Relaxed surfaces of VW11O33 (P1)

Miller indices refer to the conventional cell with roughly a = 15.9 Å, b = 3.8 Å, c = 10.3 Å, alpha = 90.0°, beta = 94.5°, gamma = 90.0°. A slab's termination, or an adsorbate's site, needn't be the most stable one. Unless it was free, the lattice is the bulk crystal's, which may come from another functional.

A (100) slab (33 O, 1 V and 11 W atoms, net moment 0.6 μB), relaxed in RPBE with the first 30 atoms held:
45
Lattice="3.8299 0 0 -0.0021 10.4488 0 0 0 31.4617" pbc="T T F"
O 3.824 6.224 10.328
W 3.822 4.452 10.703
O 1.909 4.408 10.816
O 3.823 2.23 11.238
O 3.826 8.497 11.928
O 3.824 4.295 12.749
W 3.825 2.107 13.108
O 1.908 2.176 13.15
O 3.818 0.342 13.475
O 1.902 8.829 13.817
W 3.804 8.848 13.897
O 3.818 6.868 14.199
W 3.825 5.108 14.547
O 1.909 5.039 14.557
O 3.824 2.94 14.945
O -0.001 9.162 15.7
O 3.827 5 16.508
W 3.822 2.76 16.935
O 1.913 2.896 16.905
O 0.014 1.027 17.21
V 0.236 9.497 17.549
O 1.876 9.518 17.605
O 0.013 7.555 17.975
O 1.911 5.698 18.327
W 3.811 5.833 18.345
O 3.827 3.581 18.721
O 3.818 9.858 19.512
O 3.824 5.684 20.236
W 3.825 3.446 20.748
O 1.908 3.489 20.651
O 3.825 1.33 7.275
W 3.824 1.496 8.97
O 3.824 3.54 9.097
O 1.91 1.53 9.247
O 3.823 10.043 9.545
O 1.909 8.126 9.808
W 3.824 8.276 10.167
O 3.821 1.649 21.214
W 3.818 10.091 21.232
O 1.899 10.213 21.608
O 3.818 8.335 21.902
O 1.906 6.399 22.185
O 3.823 4.375 22.336
W 3.82 6.433 22.455
O 3.821 6.566 24.153

A (100) slab (33 O, 1 V and 11 W atoms, net moment 0.6 μB), relaxed in RPBE with the first 36 atoms held:
45
Lattice="3.8299 0 0 -0.0021 10.4488 0 0 0 31.4617" pbc="T T F"
O 3.825 1.33 6.025
W 3.824 1.496 7.72
O 3.824 3.54 7.847
O 1.91 1.53 7.997
O 3.823 10.043 8.295
O 1.909 8.126 8.558
W 3.824 8.276 8.917
O 3.824 6.224 9.078
W 3.822 4.452 9.453
O 1.909 4.408 9.566
O 3.823 2.23 9.988
O 3.826 8.497 10.678
O 3.824 4.295 11.499
W 3.825 2.107 11.858
O 1.908 2.176 11.9
O 3.818 0.342 12.225
O 1.902 8.829 12.567
W 3.804 8.848 12.647
O 3.818 6.868 12.949
O 1.909 5.039 13.307
W 3.825 5.108 13.297
O 3.824 2.94 13.695
O -0.001 9.162 14.45
O 3.827 5 15.258
W 3.822 2.76 15.685
O 1.913 2.896 15.655
O 0.014 1.027 15.96
V 0.236 9.497 16.299
O 1.876 9.518 16.355
O 0.013 7.555 16.725
O 1.911 5.698 17.077
W 3.811 5.833 17.095
O 3.827 3.581 17.471
O 3.818 9.858 18.262
O 3.824 5.684 18.986
O 1.908 3.489 19.401
W 3.824 3.545 19.53
O 3.821 1.71 19.971
W 3.82 10.171 19.97
O 1.9 10.282 20.331
O 3.819 8.422 20.693
O 1.907 6.482 20.95
O 3.823 4.458 21.115
W 3.821 6.533 21.236
O 3.822 6.661 22.932

A (100) slab (33 O, 1 V and 11 W atoms, net moment 1 μB), relaxed in RPBE with the first 36 atoms held:
45
Lattice="3.8299 0 0 -0.0021 10.4488 0 0 0 31.4617" pbc="T T F"
O 3.821 6.566 6.058
W 3.82 6.433 7.757
O 3.823 4.375 7.876
O 1.906 6.399 8.027
O 3.818 8.335 8.31
O 1.899 10.213 8.604
O 3.821 1.649 8.998
W 3.818 10.091 8.98
W 3.825 3.446 9.463
O 1.908 3.489 9.561
O 3.824 5.684 9.976
O 3.818 9.858 10.7
O 3.827 3.581 11.49
O 1.911 5.698 11.885
W 3.811 5.833 11.867
O 0.013 7.555 12.237
O 1.876 9.518 12.606
V 0.236 9.497 12.662
O 0.014 1.027 13.001
W 3.822 2.76 13.276
O 1.913 2.896 13.307
O 3.827 5 13.704
O -0.001 9.162 14.512
O 3.824 2.94 15.266
O 1.909 5.039 15.655
W 3.825 5.108 15.665
O 3.818 6.868 16.012
W 3.804 8.848 16.314
O 1.902 8.829 16.395
O 3.818 0.342 16.737
W 3.825 2.107 17.104
O 1.908 2.176 17.062
O 3.824 4.295 17.463
O 3.826 8.497 18.284
O 3.823 2.23 18.974
O 1.909 4.408 19.395
W 3.824 4.341 19.549
W 3.824 8.148 20.03
O 3.824 6.177 20.059
O 1.91 8.079 20.2
O 3.824 9.862 20.821
O 1.91 1.375 20.98
O 3.825 3.412 21.12
W 3.825 1.336 21.293
O 3.825 1.258 22.989

A (100) slab with H added as an adsorbate (1 H, 66 O, 2 V and 22 W atoms, net moment 1.4 μB), relaxed in RPBE with the first 72 atoms held:
91
Lattice="7.6598 0 0 -0.0021 10.4488 0 0 0 31.4617" pbc="T T F"
O 3.825 1.33 6.025
O 7.654 1.33 6.025
W 3.824 1.496 7.72
W 7.654 1.496 7.72
O 3.824 3.54 7.847
O 7.654 3.54 7.847
O 1.91 1.53 7.997
O 5.739 1.53 7.997
O 3.823 10.043 8.295
O 7.653 10.043 8.295
O 1.909 8.126 8.558
O 5.739 8.126 8.558
W 3.824 8.276 8.917
W 7.653 8.276 8.917
O 3.824 6.224 9.078
O 7.654 6.224 9.078
W 3.822 4.452 9.453
W 7.652 4.452 9.453
O 1.909 4.408 9.566
O 5.739 4.408 9.566
O 3.823 2.23 9.988
O 7.653 2.23 9.988
O 3.826 8.497 10.678
O 7.656 8.497 10.678
O 3.824 4.295 11.499
O 7.654 4.295 11.499
W 3.825 2.107 11.858
W 7.655 2.107 11.858
O 1.908 2.176 11.9
O 5.738 2.176 11.9
O 3.818 0.342 12.225
O 7.648 0.342 12.225
O 1.902 8.829 12.567
W 3.804 8.848 12.647
O 5.732 8.829 12.567
W 7.634 8.848 12.647
O 3.818 6.868 12.949
O 7.648 6.868 12.949
O 1.909 5.039 13.307
O 5.739 5.039 13.307
W 3.825 5.108 13.297
W 7.655 5.108 13.297
O 3.824 2.94 13.695
O 7.654 2.94 13.695
O -0.001 9.162 14.45
O 3.829 9.162 14.45
O 3.827 5 15.258
O 7.657 5 15.258
W 3.822 2.76 15.685
W 7.652 2.76 15.685
O 1.913 2.896 15.655
O 5.743 2.896 15.655
O 0.014 1.027 15.96
O 3.844 1.027 15.96
V 0.236 9.497 16.299
V 4.066 9.497 16.299
O 1.876 9.518 16.355
O 5.706 9.518 16.355
O 0.013 7.555 16.725
O 3.843 7.555 16.725
O 1.911 5.698 17.077
O 5.741 5.698 17.077
W 3.811 5.833 17.095
W 7.641 5.833 17.095
O 3.827 3.581 17.471
O 7.657 3.581 17.471
O 3.818 9.858 18.262
O 7.648 9.858 18.262
O 3.824 5.684 18.986
O 7.654 5.684 18.986
O 1.908 3.489 19.401
O 5.738 3.489 19.401
W 3.823 3.445 19.488
W 7.653 3.513 19.512
O 3.82 1.653 19.923
O 7.653 1.681 19.951
W 3.822 10.104 19.973
W 7.651 10.133 19.975
O 1.91 10.216 20.392
O 5.722 10.221 20.39
O 3.826 8.251 20.48
O 7.647 8.342 20.639
O 1.924 6.409 20.93
W 3.826 6.405 20.974
O 5.717 6.413 21.022
O 3.822 4.378 21.081
O 7.655 4.426 21.113
W 0.003 6.475 21.203
O 0.074 6.63 22.907
O 3.776 6.583 22.862
H 2.909 6.534 23.304

A (100) slab with H added as an adsorbate (1 H, 66 O, 2 V and 22 W atoms, net moment 2.5 μB), relaxed in RPBE with the first 72 atoms held:
91
Lattice="7.6598 0 0 -0.0021 10.4488 0 0 0 31.4617" pbc="T T F"
O 3.821 6.566 6.058
O 7.651 6.566 6.058
W 3.82 6.433 7.757
W 7.65 6.433 7.757
O 3.823 4.375 7.876
O 7.653 4.375 7.876
O 1.906 6.399 8.027
O 5.736 6.399 8.027
O 3.818 8.335 8.31
O 7.648 8.335 8.31
O 1.899 10.213 8.604
O 5.729 10.213 8.604
O 3.821 1.649 8.998
O 7.651 1.649 8.998
W 3.818 10.091 8.98
W 7.648 10.091 8.98
W 3.825 3.446 9.463
W 7.655 3.446 9.463
O 1.908 3.489 9.561
O 5.738 3.489 9.561
O 3.824 5.684 9.976
O 7.654 5.684 9.976
O 3.818 9.858 10.7
O 7.648 9.858 10.7
O 3.827 3.581 11.49
O 7.657 3.581 11.49
O 1.911 5.698 11.885
O 5.741 5.698 11.885
W 3.811 5.833 11.867
W 7.641 5.833 11.867
O 0.013 7.555 12.237
O 3.843 7.555 12.237
O 1.876 9.518 12.606
O 5.706 9.518 12.606
V 0.236 9.497 12.662
V 4.066 9.497 12.662
O 0.014 1.027 13.001
O 3.844 1.027 13.001
W 3.822 2.76 13.276
W 7.652 2.76 13.276
O 1.913 2.896 13.307
O 5.743 2.896 13.307
O 3.827 5 13.704
O 7.657 5 13.704
O -0.001 9.162 14.512
O 3.829 9.162 14.512
O 3.824 2.94 15.266
O 7.654 2.94 15.266
O 1.909 5.039 15.655
O 5.739 5.039 15.655
W 3.825 5.108 15.665
W 7.655 5.108 15.665
O 3.818 6.868 16.012
O 7.648 6.868 16.012
W 3.804 8.848 16.314
W 7.634 8.848 16.314
O 1.902 8.829 16.395
O 5.732 8.829 16.395
O 3.818 0.342 16.737
O 7.648 0.342 16.737
W 3.825 2.107 17.104
W 7.655 2.107 17.104
O 1.908 2.176 17.062
O 5.738 2.176 17.062
O 3.824 4.295 17.463
O 7.654 4.295 17.463
O 3.826 8.497 18.284
O 7.656 8.497 18.284
O 3.823 2.23 18.974
O 7.653 2.23 18.974
O 1.909 4.408 19.395
O 5.739 4.408 19.395
W 7.638 4.396 19.543
W 3.809 4.453 19.487
O 3.853 6.213 19.759
O 0.008 6.222 19.989
W 0.075 8.235 20.032
W 3.93 8.368 20.17
O 1.904 8.192 20.272
O 5.777 8.164 20.383
O 0.003 9.992 20.707
O 3.848 10.076 20.776
O 1.914 1.524 21.014
O 5.742 1.53 21.013
O 7.654 3.491 21.127
O 3.822 3.565 21.139
W 7.651 1.428 21.291
W 3.822 1.589 21.323
H 3.704 7.509 21.674
O 7.655 1.274 22.982
O 3.827 1.449 23.016

A (100) slab with H added as an adsorbate (1 H, 66 O, 2 V and 22 W atoms, net moment 1 μB), relaxed in RPBE with the first 72 atoms held:
91
Lattice="7.6598 0 0 -0.0021 10.4488 0 0 0 31.4617" pbc="T T F"
O 3.821 6.566 6.058
O 7.651 6.566 6.058
W 3.82 6.433 7.757
W 7.65 6.433 7.757
O 3.823 4.375 7.876
O 7.653 4.375 7.876
O 1.906 6.399 8.027
O 5.736 6.399 8.027
O 3.818 8.335 8.31
O 7.648 8.335 8.31
O 1.899 10.213 8.604
O 5.729 10.213 8.604
O 3.821 1.649 8.998
O 7.651 1.649 8.998
W 3.818 10.091 8.98
W 7.648 10.091 8.98
W 3.825 3.446 9.463
W 7.655 3.446 9.463
O 1.908 3.489 9.561
O 5.738 3.489 9.561
O 3.824 5.684 9.976
O 7.654 5.684 9.976
O 3.818 9.858 10.7
O 7.648 9.858 10.7
O 3.827 3.581 11.49
O 7.657 3.581 11.49
O 1.911 5.698 11.885
O 5.741 5.698 11.885
W 3.811 5.833 11.867
W 7.641 5.833 11.867
O 0.013 7.555 12.237
O 3.843 7.555 12.237
O 1.876 9.518 12.606
O 5.706 9.518 12.606
V 0.236 9.497 12.662
V 4.066 9.497 12.662
O 0.014 1.027 13.001
O 3.844 1.027 13.001
W 3.822 2.76 13.276
W 7.652 2.76 13.276
O 1.913 2.896 13.307
O 5.743 2.896 13.307
O 3.827 5 13.704
O 7.657 5 13.704
O -0.001 9.162 14.512
O 3.829 9.162 14.512
O 3.824 2.94 15.266
O 7.654 2.94 15.266
O 1.909 5.039 15.655
O 5.739 5.039 15.655
W 3.825 5.108 15.665
W 7.655 5.108 15.665
O 3.818 6.868 16.012
O 7.648 6.868 16.012
W 3.804 8.848 16.314
W 7.634 8.848 16.314
O 1.902 8.829 16.395
O 5.732 8.829 16.395
O 3.818 0.342 16.737
O 7.648 0.342 16.737
W 3.825 2.107 17.104
W 7.655 2.107 17.104
O 1.908 2.176 17.062
O 5.738 2.176 17.062
O 3.824 4.295 17.463
O 7.654 4.295 17.463
O 3.826 8.497 18.284
O 7.656 8.497 18.284
O 3.823 2.23 18.974
O 7.653 2.23 18.974
O 1.909 4.408 19.395
O 5.739 4.408 19.395
W 7.653 4.399 19.511
W 3.823 4.458 19.492
O 3.824 6.247 19.891
O 7.656 6.223 19.909
W 7.655 8.238 20.037
W 3.826 8.259 20.042
O 1.915 8.141 20.458
O 5.735 8.137 20.455
O 3.829 10.132 20.485
O 7.652 10.057 20.629
O 1.929 1.53 20.94
W 3.829 1.513 20.999
O 5.72 1.52 21.04
O 3.824 3.543 21.098
O 7.656 3.496 21.123
W 0.006 1.458 21.228
O 0.084 1.267 22.928
O 3.772 1.28 22.886
H 2.896 1.289 23.311

A (100) slab (66 O, 2 V and 22 W atoms, net moment 2.5 μB), relaxed in RPBE with the first 72 atoms held:
90
Lattice="7.6598 0 0 -0.0021 10.4488 0 0 0 31.4617" pbc="T T F"
O 3.821 6.566 6.058
O 7.651 6.566 6.058
W 3.82 6.433 7.757
W 7.65 6.433 7.757
O 3.823 4.375 7.876
O 7.653 4.375 7.876
O 1.906 6.399 8.027
O 5.736 6.399 8.027
O 3.818 8.335 8.31
O 7.648 8.335 8.31
O 1.899 10.213 8.604
O 5.729 10.213 8.604
O 3.821 1.649 8.998
O 7.651 1.649 8.998
W 3.818 10.091 8.98
W 7.648 10.091 8.98
W 3.825 3.446 9.463
W 7.655 3.446 9.463
O 1.908 3.489 9.561
O 5.738 3.489 9.561
O 3.824 5.684 9.976
O 7.654 5.684 9.976
O 3.818 9.858 10.7
O 7.648 9.858 10.7
O 3.827 3.581 11.49
O 7.657 3.581 11.49
O 1.911 5.698 11.885
O 5.741 5.698 11.885
W 3.811 5.833 11.867
W 7.641 5.833 11.867
O 0.013 7.555 12.237
O 3.843 7.555 12.237
O 1.876 9.518 12.606
O 5.706 9.518 12.606
V 0.236 9.497 12.662
V 4.066 9.497 12.662
O 0.014 1.027 13.001
O 3.844 1.027 13.001
W 3.822 2.76 13.276
W 7.652 2.76 13.276
O 1.913 2.896 13.307
O 5.743 2.896 13.307
O 3.827 5 13.704
O 7.657 5 13.704
O -0.001 9.162 14.512
O 3.829 9.162 14.512
O 3.824 2.94 15.266
O 7.654 2.94 15.266
O 1.909 5.039 15.655
O 5.739 5.039 15.655
W 3.825 5.108 15.665
W 7.655 5.108 15.665
O 3.818 6.868 16.012
O 7.648 6.868 16.012
W 3.804 8.848 16.314
W 7.634 8.848 16.314
O 1.902 8.829 16.395
O 5.732 8.829 16.395
O 3.818 0.342 16.737
O 7.648 0.342 16.737
W 3.825 2.107 17.104
W 7.655 2.107 17.104
O 1.908 2.176 17.062
O 5.738 2.176 17.062
O 3.824 4.295 17.463
O 7.654 4.295 17.463
O 3.826 8.497 18.284
O 7.656 8.497 18.284
O 3.823 2.23 18.974
O 7.653 2.23 18.974
O 1.909 4.408 19.395
O 5.739 4.408 19.395
W 3.823 4.341 19.556
W 7.653 4.344 19.555
W 3.824 8.147 20.026
W 7.654 8.15 20.026
O 3.824 6.18 20.053
O 7.654 6.18 20.052
O 1.909 8.074 20.235
O 5.739 8.075 20.235
O 3.823 9.869 20.807
O 7.654 9.872 20.807
O 1.91 1.382 20.979
O 5.739 1.382 20.976
O 3.824 3.417 21.124
O 7.654 3.419 21.122
W 3.825 1.33 21.291
W 7.654 1.335 21.289
O 3.826 1.241 22.986
O 7.653 1.252 22.985

A (100) slab with OH added as an adsorbate (1 H, 67 O, 2 V and 22 W atoms, net moment 2.5 μB), relaxed in RPBE with the first 72 atoms held:
92
Lattice="7.6598 0 0 -0.0021 10.4488 0 0 0 31.4617" pbc="T T F"
O 3.821 6.566 6.058
O 7.651 6.566 6.058
W 3.82 6.433 7.757
W 7.65 6.433 7.757
O 3.823 4.375 7.876
O 7.653 4.375 7.876
O 1.906 6.399 8.027
O 5.736 6.399 8.027
O 3.818 8.335 8.31
O 7.648 8.335 8.31
O 1.899 10.213 8.604
O 5.729 10.213 8.604
O 3.821 1.649 8.998
O 7.651 1.649 8.998
W 3.818 10.091 8.98
W 7.648 10.091 8.98
W 3.825 3.446 9.463
W 7.655 3.446 9.463
O 1.908 3.489 9.561
O 5.738 3.489 9.561
O 3.824 5.684 9.976
O 7.654 5.684 9.976
O 3.818 9.858 10.7
O 7.648 9.858 10.7
O 3.827 3.581 11.49
O 7.657 3.581 11.49
O 1.911 5.698 11.885
O 5.741 5.698 11.885
W 3.811 5.833 11.867
W 7.641 5.833 11.867
O 0.013 7.555 12.237
O 3.843 7.555 12.237
O 1.876 9.518 12.606
O 5.706 9.518 12.606
V 0.236 9.497 12.662
V 4.066 9.497 12.662
O 0.014 1.027 13.001
O 3.844 1.027 13.001
W 3.822 2.76 13.276
W 7.652 2.76 13.276
O 1.913 2.896 13.307
O 5.743 2.896 13.307
O 3.827 5 13.704
O 7.657 5 13.704
O -0.001 9.162 14.512
O 3.829 9.162 14.512
O 3.824 2.94 15.266
O 7.654 2.94 15.266
O 1.909 5.039 15.655
O 5.739 5.039 15.655
W 3.825 5.108 15.665
W 7.655 5.108 15.665
O 3.818 6.868 16.012
O 7.648 6.868 16.012
W 3.804 8.848 16.314
W 7.634 8.848 16.314
O 1.902 8.829 16.395
O 5.732 8.829 16.395
O 3.818 0.342 16.737
O 7.648 0.342 16.737
W 3.825 2.107 17.104
W 7.655 2.107 17.104
O 1.908 2.176 17.062
O 5.738 2.176 17.062
O 3.824 4.295 17.463
O 7.654 4.295 17.463
O 3.826 8.497 18.284
O 7.656 8.497 18.284
O 3.823 2.23 18.974
O 7.653 2.23 18.974
O 1.909 4.408 19.395
O 5.739 4.408 19.395
W 7.656 4.417 19.503
W 3.826 4.381 19.556
O 7.656 6.193 19.819
O 3.825 6.203 20.021
W 3.823 8.211 20.022
O 1.95 8.163 20.232
O 5.7 8.161 20.235
W 7.651 8.279 20.178
O 7.65 10.081 20.628
O 3.824 9.964 20.747
O 1.922 1.502 20.988
O 5.727 1.503 20.99
O 3.824 3.481 21.133
O 7.655 3.527 21.13
W 3.826 1.387 21.293
W 7.656 1.493 21.261
O -0.001 7.695 22.004
H 0.028 6.791 22.35
O 3.825 1.254 22.987
O 7.658 1.309 22.952
